Relaxed surfaces of SrNi4O8 (R-3m)

Miller indices refer to the conventional cell with roughly a = 5.7 Å, c = 17.9 Å. A slab's termination, or an adsorbate's site, needn't be the most stable one. Unless it was free, the lattice is the bulk crystal's, which may come from another functional.

A (0001) slab (32 Ni, 64 O and 8 Sr atoms, net moment 4 μB), relaxed in r2SCAN with the first 34 atoms held:
104
Lattice="5.6634 9.8093 0 -5.6634 9.8093 0 0 0 27.3059" pbc="T T F"
Sr -0.014 0.216 6.77
Sr -0.011 10.02 6.76
O -0.01 8.362 8.341
O -2.846 8.4 8.351
O 2.823 8.399 8.355
O -0.012 18.172 8.35
O -1.42 5.701 8.543
O 1.391 5.701 8.545
O -4.324 10.699 8.467
O -1.37 10.696 8.452
O 1.345 10.697 8.455
O 4.297 10.698 8.467
O -0.014 13.127 8.542
O -2.85 13.237 8.544
O 2.821 13.237 8.544
O -1.42 15.513 8.544
O 1.39 15.511 8.542
O -0.014 3.316 8.556
Ni -2.844 6.575 9.384
Ni -0.012 6.567 9.433
Ni 2.819 6.575 9.387
Ni -4.255 9.063 9.386
Ni -1.433 9.064 9.377
Ni 1.41 9.064 9.381
Ni 4.231 9.063 9.388
Ni -0.012 16.376 9.437
Ni -0.013 1.714 9.51
Ni -1.433 4.135 9.514
Ni 1.405 4.135 9.516
Ni -2.849 11.537 9.519
Ni -0.013 11.521 9.49
Ni 2.82 11.537 9.52
Ni -1.434 13.944 9.506
Ni 1.406 13.944 9.507
O -4.243 7.463 10.308
O -1.44 7.466 10.304
O 1.417 7.465 10.306
O 4.222 7.464 10.311
O -2.841 9.734 10.395
O 2.818 9.733 10.398
O -0.013 9.829 10.378
O 5.652 9.826 10.391
O -1.336 2.534 10.506
O 1.314 2.531 10.502
O -0.014 4.873 10.516
O -1.342 12.334 10.481
O 1.312 12.336 10.486
O -2.845 14.655 10.499
O -0.015 14.673 10.512
O 2.816 14.657 10.495
Sr -2.839 8.11 12.356
Sr 2.805 8.109 12.369
Sr -0.029 13.097 12.434
Sr 0.024 3.36 12.475
O -2.855 6.57 14.331
O 4.132 8.856 14.349
O 2.648 11.284 14.32
O 0 1.73 14.39
O 2.789 6.55 14.355
O -1.508 8.843 14.355
O 1.463 8.832 14.365
O -4.188 8.87 14.352
O -2.758 11.31 14.366
O -0.04 11.472 14.365
O -1.448 13.795 14.444
O 1.346 13.806 14.409
O -0.036 16.246 14.4
O 1.346 4.041 14.546
O -1.405 4.07 14.457
O -0.026 6.419 14.459
Ni -2.84 9.704 15.322
Ni 0.002 9.688 15.335
Ni 2.778 9.72 15.338
Ni 4.192 12.196 15.276
Ni 2.791 14.667 15.338
Ni -1.452 17.084 15.345
Ni 1.384 17.084 15.336
Ni -0.03 19.53 15.303
Ni 2.795 4.849 15.409
Ni -1.449 7.269 15.367
Ni 1.392 7.264 15.382
Ni -4.279 12.195 15.435
Ni -1.435 12.168 15.361
Ni 1.363 12.152 15.354
Ni -0.038 14.638 15.383
Ni -0.043 4.86 15.508
O -1.488 5.688 16.345
O -0.032 7.985 16.329
O -2.869 8.098 16.297
O 2.815 8.095 16.302
O -1.466 10.554 16.317
O 1.458 10.586 16.328
O 4.128 10.585 16.294
O 2.754 12.897 16.3
O -0.038 13.003 16.337
O -1.443 15.469 16.295
O 1.385 15.461 16.265
O -0.029 17.804 16.286
O 1.397 5.69 16.374
O -4.18 10.54 16.378
O -2.817 12.867 16.422
O -0.089 3.319 16.605
Sr -2.751 11.247 18.027
Sr 3.954 12.107 18.01
